Relaxed structures from a DFT study of a free-standing (011) film of 5 cation layers cut from monoclinic (P21/c) ZrO2; bare

They can include metastable forms, forms that only their symmetry keeps from distorting, and reference structures, such as a clean host or a free molecule. Many lattices were held, and may come from another functional. Learned potentials proposed many of the starting structures, and made any amorphous part.

A film (20 O and 10 Zr atoms), relaxed in r2SCAN+rVV10:
30
Lattice="5.1297 0 0 0.84 7.3948 0 0 0 22.7" pbc="T T F"
O 4.231 1.143 6.993
O 0.691 4.83 7.811
Zr 5.013 2.837 7.905
Zr 5.652 6.964 8.069
O 1.146 0.972 8.323
O 3.252 3.504 8.361
O 4.386 7.366 9.57
O 0.616 2.904 9.845
Zr 2.217 4.344 9.865
O 1.598 6.361 9.914
Zr 1.829 0.973 10.242
O 3.965 4.891 10.786
O 2.928 2.539 10.917
Zr 5.135 6.444 11.399
O 0.221 1.048 11.696
Zr 4.724 3.124 11.774
O 1.138 4.634 11.885
O 3.368 7.339 12.034
O 3.581 3.797 13.345
O 5.762 6.544 13.468
Zr 1.358 0.699 13.602
O 0.748 2.713 13.63
Zr 1.834 4.601 14.089
O 3.106 1.244 14.391
O 2.846 6.34 14.72
Zr 4.28 2.87 15.116
Zr 4.772 6.815 15.166
O 5.275 4.812 15.419
O 5.229 0.95 15.6
O 2.604 3.638 15.707

A film (20 O and 10 Zr atoms), relaxed in r2SCAN+rVV10:
30
Lattice="5.1297 0 0 0.84 7.3948 0 0 0 22.9" pbc="T T F"
O 4.346 1.511 6.989
O 5.418 5.168 7.367
Zr 4.764 3.285 7.805
Zr 5.616 7.147 7.892
O 1.401 0.638 8.118
O 2.946 3.776 8.213
O 3.658 0.092 9.543
O 0.568 2.934 9.631
O 1.553 6.302 9.845
Zr 1.832 0.923 10.016
Zr 2.222 4.348 9.969
O 4.034 4.873 10.679
O 2.903 2.518 10.849
Zr 5.173 6.472 11.328
O 0.263 1.076 11.564
Zr 4.7 3.097 11.731
O 1.118 4.609 11.878
O 3.339 7.27 11.858
O 3.586 3.871 13.256
Zr 1.467 0.712 13.374
O 5.815 6.625 13.391
O 0.743 2.669 13.605
Zr 1.83 4.641 14.044
O 3.243 1.282 14.081
O 2.818 6.46 14.692
Zr 4.276 2.875 15.093
Zr 4.771 6.895 15.102
O 5.262 4.858 15.317
O 2.578 3.634 15.624
O 4.907 1.041 15.911

A film (20 O and 10 Zr atoms), relaxed in r2SCAN+rVV10:
30
Lattice="5.1297 0 0 0.84 7.3948 0 0 0 22.4" pbc="T T F"
O 3.932 1.25 7
O 3.314 4.226 7.719
O 0.74 4.897 7.779
Zr 4.666 2.828 7.943
Zr 5.589 6.955 7.851
O 1.043 0.986 8.033
Zr 2.236 4.497 9.32
O 4.246 7.142 9.282
O 0.862 2.971 9.627
O 3.421 2.529 9.736
O 1.574 6.474 9.708
Zr 1.862 1.035 9.878
O 3.813 4.925 10.697
Zr 5.1 6.462 11.114
O 0.273 1.088 11.336
Zr 4.736 3.152 11.423
O 1.043 4.638 11.638
O 2.71 0.356 11.734
O 3.341 3.303 12.932
O 5.737 6.615 13.16
Zr 1.344 0.679 13.277
O 0.663 2.681 13.329
Zr 1.789 4.525 13.753
O 2.984 6.19 13.958
O 2.841 1.141 14.573
Zr 4.185 2.737 14.753
Zr 4.729 6.737 14.861
O 5.26 4.737 15.029
O 0.097 0.843 15.21
O 2.676 3.783 15.4
